Relaxed structures: Fm-3m TaC(100) on P-3m1 TiTe2(0001)

6 cells of TaC(100) on 5 of TiTe2(0001), with [01-1] along [1-100]; the film is strained by +4.0% and +0.1% in the plane and −0.4% along its normal. The learned potential PET-MAD placed the film on the substrate, for up to three pairs of terminations. DFT then relaxed up to 6 Å on each side of the interface, with the rest of the substrate held and the rest of the film rigid, and the same atoms of each slab alone.

The interface (36 C, 36 Ta, 20 Te and 10 Ti atoms), relaxed in r2SCAN+rVV10:
102
Lattice="0 6.5512 0 -9.4558 -3.2756 0 0 0 38.4" pbc="T T F"
Te -7.571 -2.188 7.203
Te -5.68 1.087 7.203
Te -1.898 1.087 7.203
Te -3.789 4.363 7.203
Te -0.006 4.363 7.203
Ti -7.576 -0.014 8.92
Ti -3.793 -0.014 8.92
Ti -5.684 3.262 8.92
Ti -1.902 3.262 8.92
Ti -0.011 6.538 8.92
Te -5.681 -1.093 10.627
Te -7.572 2.182 10.627
Te -3.79 2.182 10.627
Te -0.007 2.182 10.627
Te -1.899 5.458 10.627
Te -7.578 -2.166 13.819
Te -5.666 1.088 13.846
Te -1.916 1.088 13.848
Te -3.793 4.398 13.827
Te -0.007 4.385 13.816
Ti -9.44 -3.26 15.492
Ti -7.595 0.017 15.488
Ti -5.67 3.293 15.47
Ti -1.907 3.293 15.468
Ti -3.789 -0.009 15.555
Te -5.76 -1.099 17.21
Te -7.494 2.194 17.2
Te -3.784 2.207 17.209
Te -0.075 2.196 17.2
Te -1.818 5.449 17.21
C -8.496 -2.721 20.089
C -8.495 0.554 20.089
C -5.339 0.555 20.101
C -2.193 0.556 20.102
C -5.34 3.829 20.105
C -2.196 3.829 20.106
Ta -6.859 -1.083 20.2
Ta -3.766 -1.078 20.248
Ta -6.969 2.189 20.166
Ta -3.769 2.198 20.162
Ta -0.569 2.191 20.165
Ta -0.674 5.463 20.203
Ta -8.497 -2.717 22.327
C -6.902 -1.081 22.293
C -3.767 -1.082 22.299
Ta -8.493 0.557 22.332
Ta -5.349 0.623 22.339
Ta -2.19 0.622 22.337
C -6.942 2.193 22.299
C -3.768 2.195 22.31
C -0.593 2.195 22.3
Ta -5.347 3.769 22.337
Ta -2.183 3.766 22.34
C -0.633 5.467 22.293
C -8.494 -2.72 24.543
Ta -6.928 -1.099 24.49
Ta -3.765 -1.078 24.485
C -5.348 0.549 24.544
C -8.495 0.556 24.542
C -2.197 0.551 24.545
Ta -6.913 2.208 24.505
Ta -3.769 2.194 24.513
Ta -0.619 2.179 24.505
C -5.336 3.84 24.545
C -2.187 3.839 24.545
Ta -0.608 5.488 24.49
Ta -8.495 -2.719 26.739
C -6.918 -1.081 26.739
C -3.767 -1.081 26.739
Ta -8.495 0.557 26.739
Ta -5.343 0.557 26.739
Ta -2.191 0.557 26.739
C -6.918 2.195 26.739
C -3.767 2.195 26.739
C -0.615 2.195 26.739
Ta -5.343 3.832 26.739
Ta -2.191 3.833 26.739
C -0.615 5.47 26.739
Ta -6.917 -1.083 28.902
Ta -3.765 -1.083 28.902
Ta -6.917 2.193 28.902
Ta -3.765 2.193 28.902
Ta -0.613 2.193 28.902
Ta -0.613 5.469 28.902
C -8.492 -2.719 28.974
C -8.492 0.556 28.974
C -5.341 0.556 28.974
C -2.189 0.556 28.974
C -5.341 3.832 28.974
C -2.189 3.832 28.974
Ta -8.49 -2.717 31.021
Ta -8.49 0.559 31.021
Ta -5.338 0.559 31.021
Ta -2.186 0.559 31.021
Ta -5.338 3.835 31.021
Ta -2.186 3.835 31.021
C -6.914 -1.081 31.23
C -3.762 -1.081 31.23
C -6.914 2.194 31.23
C -3.762 2.194 31.23
C -0.61 2.194 31.23
C -0.61 5.47 31.23

The strained slab of Fm-3m TaC(100) alone (36 C and 36 Ta atoms), relaxed in r2SCAN+rVV10:
72
Lattice="0 6.5512 0 -9.4558 -3.2756 0 0 0 25.6" pbc="T T F"
C -8.497 -2.715 7.222
C -8.497 0.561 7.222
C -5.345 0.561 7.222
C -2.193 0.561 7.222
C -5.345 3.837 7.222
C -2.193 3.837 7.222
Ta -6.921 -1.077 7.408
Ta -3.769 -1.077 7.408
Ta -6.921 2.199 7.408
Ta -3.769 2.199 7.408
Ta -0.617 2.199 7.408
Ta -0.617 5.474 7.408
Ta -8.497 -2.715 9.519
C -6.921 -1.077 9.465
C -3.769 -1.077 9.465
Ta -8.497 0.561 9.519
Ta -5.345 0.561 9.519
Ta -2.193 0.561 9.519
C -6.921 2.199 9.465
C -3.769 2.199 9.465
C -0.617 2.199 9.465
Ta -5.345 3.837 9.519
Ta -2.193 3.837 9.519
C -0.617 5.474 9.465
C -8.497 -2.714 11.711
Ta -6.921 -1.077 11.669
Ta -3.769 -1.077 11.669
C -8.497 0.561 11.711
C -5.345 0.561 11.711
C -2.193 0.561 11.711
Ta -6.921 2.199 11.669
Ta -3.769 2.199 11.669
Ta -0.617 2.199 11.669
C -5.345 3.837 11.711
C -2.193 3.837 11.711
Ta -0.617 5.475 11.669
Ta -8.497 -2.715 13.903
C -6.921 -1.077 13.903
C -3.769 -1.077 13.903
Ta -8.497 0.561 13.903
Ta -5.345 0.561 13.903
Ta -2.193 0.561 13.903
C -6.921 2.199 13.903
C -3.769 2.199 13.903
C -0.617 2.199 13.903
Ta -5.345 3.837 13.903
Ta -2.193 3.837 13.903
C -0.617 5.474 13.903
C -8.495 -2.715 16.138
Ta -6.92 -1.078 16.066
Ta -3.768 -1.078 16.066
C -8.495 0.561 16.138
C -5.343 0.561 16.138
C -2.191 0.561 16.138
Ta -6.92 2.197 16.066
Ta -3.768 2.197 16.066
Ta -0.616 2.197 16.066
C -5.343 3.836 16.138
C -2.191 3.836 16.138
Ta -0.616 5.473 16.066
Ta -8.492 -2.712 18.185
Ta -8.492 0.563 18.185
Ta -5.34 0.563 18.185
Ta -2.188 0.563 18.185
Ta -5.34 3.839 18.185
Ta -2.188 3.839 18.185
C -6.916 -1.077 18.394
C -3.764 -1.077 18.394
C -6.916 2.198 18.394
C -3.764 2.199 18.394
C -0.612 2.199 18.394
C -0.612 5.474 18.394
